Relaxed structures: P-3m1 Ag2F(01-11) on I-4 ZnIn2Te4(001)

4 cells of Ag2F(01-11) on 2 of ZnIn2Te4(001), with [2-1-10] along [010]; the film is strained by +3.6% and −1.8% in the plane and −0.1% along its normal. The learned potential PET-MAD placed the film on the substrate, for up to three pairs of terminations. DFT then relaxed up to 6 Å on each side of the interface, with the rest of the substrate held and the rest of the film rigid, and the same atoms of each slab alone.

The interface (40 Ag, 20 F, 16 In, 32 Te and 8 Zn atoms), relaxed in r2SCAN+rVV10:
116
Lattice="0 6.1529 0 -12.3058 0 0 0 0 48" pbc="T T F"
Te -7.556 1.841 6.917
Te -10.901 4.318 6.922
Te -1.192 1.985 7.07
Te -4.968 4.168 7.065
In -3.076 6.149 7.416
Zn -9.231 3.079 8.524
In -6.428 0.038 8.619
In -12.042 6.115 8.621
Zn -3.082 3.077 8.72
Te -4.408 1.337 10.249
Te -1.75 4.812 10.249
Te -10.449 1.47 10.324
Te -8.009 4.682 10.328
In -6.153 3.076 11.693
In 0 3.076 11.693
Te -7.782 1.31 13.152
Te -1.629 1.31 13.152
Te -10.677 4.843 13.152
Te -4.524 4.843 13.152
Zn -6.153 0 14.789
Zn 0 0 14.789
In -9.229 3.076 14.789
In -3.077 3.076 14.789
Te -10.996 1.629 16.426
Te -4.843 1.629 16.426
Te -7.463 4.524 16.426
Te -1.31 4.524 16.426
In -9.229 0 17.885
In -3.077 0 17.885
Te -7.6 1.766 19.344
Te -1.447 1.766 19.344
Te -10.859 4.387 19.344
Te -4.705 4.387 19.344
In -6.153 0 20.98
In 0 0 20.98
Zn -9.229 3.076 20.98
Zn -3.077 3.076 20.98
Te -10.54 1.447 22.617
Te -4.387 1.447 22.617
Te -7.919 4.705 22.617
Te -1.766 4.705 22.617
In -6.153 3.076 24.076
In 0 3.076 24.076
Te -7.773 1.223 25.469
Te -1.705 1.356 25.503
Te -4.439 4.771 25.515
Te -10.648 4.888 25.475
In -9.212 3.039 27.034
Zn -5.999 0.029 27.083
Zn -0.126 6.076 27.05
In -3.059 3.061 27.355
Te -11.183 1.763 28.663
Te -7.251 4.339 28.708
Te -4.9 1.57 28.849
Te -1.431 4.747 28.841
In -9.335 6.015 29.323
F -10.002 4.42 30.525
F -8.852 0.949 31.078
Ag -1.272 0.966 31.471
Ag -7.106 2.546 31.498
F -3.002 2.502 31.455
Ag -1.15 4.001 31.534
Ag -4.853 0.908 31.585
Ag -11.188 2.401 31.551
Ag -4.779 3.984 31.64
Ag -7.093 5.407 31.584
F -3.073 5.542 31.65
Ag -11.336 5.712 31.849
F -9.886 2.492 33.623
Ag -8.028 0.934 33.826
F -9.861 5.512 33.754
F -3.785 0.971 33.91
Ag -5.707 2.456 33.939
Ag -1.942 2.519 33.859
Ag -8.016 3.974 33.856
Ag -1.886 5.547 33.856
Ag -11.942 1.046 33.998
Ag -11.876 3.986 33.964
F -3.836 4.007 33.965
Ag -5.695 5.574 33.958
Ag -2.838 0.917 36.174
F -10.894 0.955 36.23
Ag -8.991 2.455 36.174
F -4.741 2.493 36.23
F -10.894 4.032 36.23
Ag -2.838 3.993 36.174
Ag -8.991 5.532 36.174
F -4.741 5.57 36.23
Ag -6.642 0.991 36.283
Ag -0.489 2.53 36.283
Ag -6.642 4.068 36.283
Ag -0.489 5.606 36.283
Ag -9.973 0.955 38.512
F -5.762 0.963 38.544
F -11.915 2.501 38.544
Ag -3.82 2.493 38.512
Ag -9.973 4.032 38.512
F -5.762 4.039 38.544
F -11.915 5.577 38.544
Ag -3.82 5.57 38.512
Ag -1.466 0.958 38.62
Ag -7.619 2.496 38.62
Ag -1.466 4.035 38.62
Ag -7.619 5.573 38.62
Ag -4.727 0.959 40.831
Ag -10.88 2.497 40.831
Ag -4.727 4.035 40.831
Ag -10.88 5.574 40.831
Ag -8.501 0.956 40.917
Ag -2.349 2.494 40.917
Ag -8.501 4.032 40.917
Ag -2.349 5.57 40.917
F -0.455 0.968 41.091
F -6.608 2.506 41.091
F -0.455 4.045 41.091
F -6.608 5.583 41.091

The slab of I-4 ZnIn2Te4(001) alone (16 In, 32 Te and 8 Zn atoms), relaxed in r2SCAN+rVV10:
56
Lattice="0 6.1529 0 -12.3058 0 0 0 0 35.84" pbc="T T F"
Te -7.556 1.841 6.955
Te -10.901 4.318 6.96
Te -1.192 1.985 7.108
Te -4.968 4.168 7.103
In -3.076 6.149 7.454
Zn -9.231 3.079 8.561
In -6.428 0.038 8.656
In -12.042 6.115 8.659
Zn -3.082 3.077 8.758
Te -4.408 1.337 10.287
Te -1.75 4.812 10.287
Te -10.449 1.47 10.361
Te -8.009 4.682 10.366
In -6.153 3.076 11.731
In 0 3.076 11.731
Te -7.782 1.31 13.19
Te -1.629 1.31 13.19
Te -10.677 4.843 13.19
Te -4.524 4.843 13.19
Zn -6.153 0 14.827
Zn 0 0 14.827
In -9.229 3.076 14.827
In -3.077 3.076 14.827
Te -10.996 1.629 16.464
Te -4.843 1.629 16.464
Te -7.463 4.524 16.464
Te -1.31 4.524 16.464
In -9.229 0 17.922
In -3.077 0 17.922
Te -7.6 1.766 19.381
Te -1.447 1.766 19.381
Te -10.859 4.387 19.381
Te -4.705 4.387 19.381
In -6.153 0 21.018
In 0 0 21.018
Zn -9.229 3.076 21.018
Zn -3.077 3.076 21.018
Te -10.54 1.447 22.655
Te -4.387 1.447 22.655
Te -7.919 4.705 22.655
Te -1.766 4.705 22.655
In -6.153 3.076 24.114
In 0 3.076 24.114
Te -7.793 1.216 25.518
Te -1.703 1.337 25.51
Te -4.456 4.814 25.52
Te -10.663 4.942 25.508
In -9.231 3.079 27.032
Zn -5.953 0.048 27.179
Zn -0.2 6.106 27.163
In -3.081 3.069 27.318
In -9.249 0.001 28.64
Te -11.232 1.94 28.749
Te -7.255 4.235 28.76
Te -4.894 1.662 28.886
Te -1.235 4.469 28.868

The strained slab of P-3m1 Ag2F(01-11) alone (40 Ag and 20 F atoms), relaxed in r2SCAN+rVV10:
60
Lattice="0 6.1529 0 -12.3058 0 0 0 0 23.04" pbc="T T F"
F -9.099 0.928 6.706
F -2.95 2.466 6.704
F -9.105 4.004 6.704
F -2.949 5.542 6.706
Ag -4.821 0.928 6.942
Ag -1.043 0.926 6.852
Ag -10.974 2.465 6.94
Ag -7.194 2.467 6.852
Ag -4.82 4.005 6.941
Ag -1.042 4.002 6.853
Ag -10.974 5.544 6.94
Ag -7.195 5.539 6.853
Ag -8.076 0.923 9.14
Ag -1.923 2.46 9.141
Ag -8.076 3.997 9.141
Ag -1.924 5.535 9.14
Ag -11.886 0.93 9.244
F -3.8 0.927 9.221
F -9.954 2.465 9.22
Ag -5.732 2.469 9.245
Ag -11.885 4.008 9.245
F -3.801 4.003 9.221
F -9.952 5.541 9.22
Ag -5.733 5.546 9.245
F -10.941 0.93 11.53
Ag -2.884 0.891 11.475
Ag -9.037 2.43 11.475
F -4.787 2.468 11.53
F -10.941 4.006 11.53
Ag -2.884 3.968 11.475
Ag -9.037 5.506 11.475
F -4.787 5.545 11.53
Ag -6.688 0.966 11.583
Ag -0.535 2.504 11.583
Ag -6.688 4.042 11.583
Ag -0.535 5.58 11.583
Ag -10.02 0.929 13.812
F -5.808 0.937 13.844
F -11.961 2.475 13.844
Ag -3.867 2.468 13.812
Ag -10.02 4.006 13.812
F -5.808 4.013 13.844
Ag -3.867 5.544 13.812
F -11.961 5.552 13.844
Ag -1.513 0.933 13.921
Ag -7.666 2.471 13.921
Ag -1.513 4.009 13.921
Ag -7.666 5.547 13.921
Ag -4.773 0.933 16.132
Ag -10.926 2.471 16.132
Ag -4.773 4.01 16.132
Ag -10.926 5.548 16.132
Ag -8.548 0.93 16.218
Ag -2.395 2.468 16.218
Ag -8.548 4.006 16.218
Ag -2.395 5.545 16.218
F -0.501 0.943 16.392
F -6.654 2.481 16.392
F -0.501 4.019 16.392
F -6.654 5.557 16.392
